Relaxed crystal structures

Ag(NH3)Br (P21/m), relaxed in r2SCAN+rVV10:
{"group": "P2_1/m", "cell": {"a": 4.172, "b": 5.733, "c": 6.74, "beta": 96.37}, "sites": [["Ag", "2e", 0.1589, 0.25, 0.0268], ["N", "2e", 0.9575, 0.25, 0.3127], ["H", "2e", 0.1344, 0.25, 0.4298], ["H", "4f", 0.1835, 0.607, 0.674], ["Br", "2e", 0.5396, 0.25, 0.7561]]}

Li(NH3)Br (Pmn21), relaxed in r2SCAN+rVV10:
{"group": "Pmn2_1", "cell": {"a": 4.196, "b": 5.942, "c": 6.67}, "sites": [["Br", "2a", 0, 0.1026, 0], ["Li", "2a", 0, 0.1038, 0.3791], ["N", "2a", 0, 0.3973, 0.5291], ["H", "2a", 0, 0.3408, 0.6735], ["H", "4b", 0.1913, 0.5019, 0.5174]]}

Be(NH2)Br (P2221), relaxed in r2SCAN+rVV10:
{"group": "P222_1", "cell": {"a": 4.617, "b": 5.749, "c": 4.682}, "sites": [["Be", "2a", 0.1824, 0, 0], ["N", "2c", 0, 0.1477, 0.25], ["Br", "2d", 0.5, 0.7568, 0.25], ["H", "4e", 0.1414, 0.2552, 0.3532]]}

Be2H(NH2)Br2 (C2), relaxed in r2SCAN+rVV10:
{"group": "C2", "cell": {"a": 4.505, "b": 11.482, "c": 4.378, "beta": 91.09}, "sites": [["Be", "4c", 0.1892, 0, 0.7426], ["N", "2a", 0, 0.0716, 0], ["Br", "2a", 0, 0.3749, 0], ["Br", "2b", 0, 0.6272, 0.5], ["H", "2b", 0, 0.9456, 0.5], ["H", "4c", 0.1426, 0.1261, 0.1131]]}

Be2H2(NH2)Br (C2), relaxed in r2SCAN+rVV10:
{"group": "C2", "cell": {"a": 3.958, "b": 10.651, "c": 3.856, "beta": 93.1}, "sites": [["Be", "4c", 0.2814, 0, 0.223], ["N", "2a", 0, 0.092, 0], ["Br", "2b", 0, 0.8469, 0.5], ["H", "2a", 0, 0.4368, 0], ["H", "2b", 0, 0.559, 0.5], ["H", "4c", 0.8747, 0.151, 0.1568]]}

Mg(NH2)Br (C2221), relaxed in r2SCAN+rVV10:
{"group": "C222_1", "cell": {"a": 5.198, "b": 12.559, "c": 5.383}, "sites": [["Mg", "4a", 0.2058, 0, 0], ["N", "4b", 0, 0.0855, 0.25], ["Br", "4b", 0, 0.375, 0.25], ["H", "8c", 0.1185, 0.1357, 0.3452]]}
